Relaxed point defects in Nd2ScSi2 (P4/mbm)

Each is one defect in a periodic cell, named by the atoms that it adds and removes. Nearby atoms may have rearranged, and its site needn't be the most stable one. Unless it was free, the lattice is the bulk crystal's, which may come from another functional.

One interstitial N atom (NNd24Sc12Si24, net moment 4.7 μB), relaxed in r2SCAN with the lattice free:
61
Lattice="-7.3908 -7.3908 0 -7.3908 7.3908 0 0 0 -13.2989" pbc="T T T"
Sc -3.7 -3.696 -13.168
Nd -8.706 -5.008 -11.09
N -3.7 -3.696 -11.09
Nd -6.025 -2.44 -11.09
Nd -2.444 -1.371 -11.09
Nd -9.779 -1.311 -11.09
Nd -5.011 1.31 -11.09
Nd -12.346 1.37 -11.09
Nd -8.766 2.439 -11.09
Nd -6.085 5.006 -11.09
Sc -3.7 -3.696 -9.012
Si -6.556 -4.591 -8.854
Si -8.261 -2.825 -8.873
Si -11.962 -0.866 -8.873
Si -4.595 -0.84 -8.854
Sc -7.395 -0.001 -8.87
Sc -0.005 -0.001 -8.87
Si -10.195 0.839 -8.854
Si -2.829 0.865 -8.873
Si -6.53 2.824 -8.873
Sc -3.7 3.695 -8.867
Si -8.235 4.59 -8.854
Nd -8.708 -5.01 -6.653
Nd -6.078 -2.393 -6.664
Nd -9.776 -1.313 -6.653
Nd -2.397 -1.318 -6.664
Nd -12.394 1.317 -6.664
Nd -5.014 1.312 -6.653
Nd -8.713 2.392 -6.664
Nd -6.083 5.009 -6.653
Si -6.524 -4.571 -4.441
Sc -3.7 -3.696 -4.441
Si -8.261 -2.827 -4.441
Si -11.96 -0.866 -4.441
Si -4.575 -0.872 -4.441
Sc -7.395 -0.001 -4.441
Sc -0.005 -0.001 -4.441
Si -10.216 0.871 -4.441
Si -2.831 0.865 -4.441
Si -6.53 2.826 -4.441
Sc -3.7 3.695 -4.441
Si -8.267 4.57 -4.441
Nd -8.708 -5.01 -2.228
Nd -6.078 -2.393 -2.217
Nd -9.776 -1.313 -2.228
Nd -2.397 -1.318 -2.217
Nd -12.394 1.317 -2.217
Nd -5.014 1.312 -2.228
Nd -8.713 2.392 -2.217
Nd -6.083 5.009 -2.228
Si -6.556 -4.591 -0.027
Si -8.261 -2.825 -0.008
Si -11.962 -0.866 -0.008
Si -4.595 -0.84 -0.027
Sc -7.395 -0.001 -0.011
Sc -0.005 -0.001 -0.011
Si -10.195 0.839 -0.027
Si -2.829 0.865 -0.008
Si -6.53 2.824 -0.008
Sc -3.7 3.695 -0.015
Si -8.235 4.59 -0.027
